Relaxed structures from a DFT study of gaseous O2CH; name: the neutral radical of the formato ligand

They can include metastable forms and fragments. An ion may have rearranged or come apart. Learned potentials proposed many of the starting structures.

The neutral form of the molecule with SMILES [O]C=O (1 C, 1 H and 2 O atoms, doublet), relaxed in ωB97X-D3(BJ):
4
pbc="F F F"
O 1.273 -0.144 0.131
C 0.091 -0.033 0.013
O -0.939 -0.793 0.024
H -0.426 0.97 -0.168

The anion of the molecule with SMILES [O]C=O (1 C, 1 H and 2 O atoms, charge -1, singlet), relaxed in ωB97X-D3(BJ):
4
pbc="F F F"
O 1.246 -0.131 0.127
C 0.007 -0.02 0.003
O -0.888 -0.893 0.008
H -0.365 1.044 -0.138
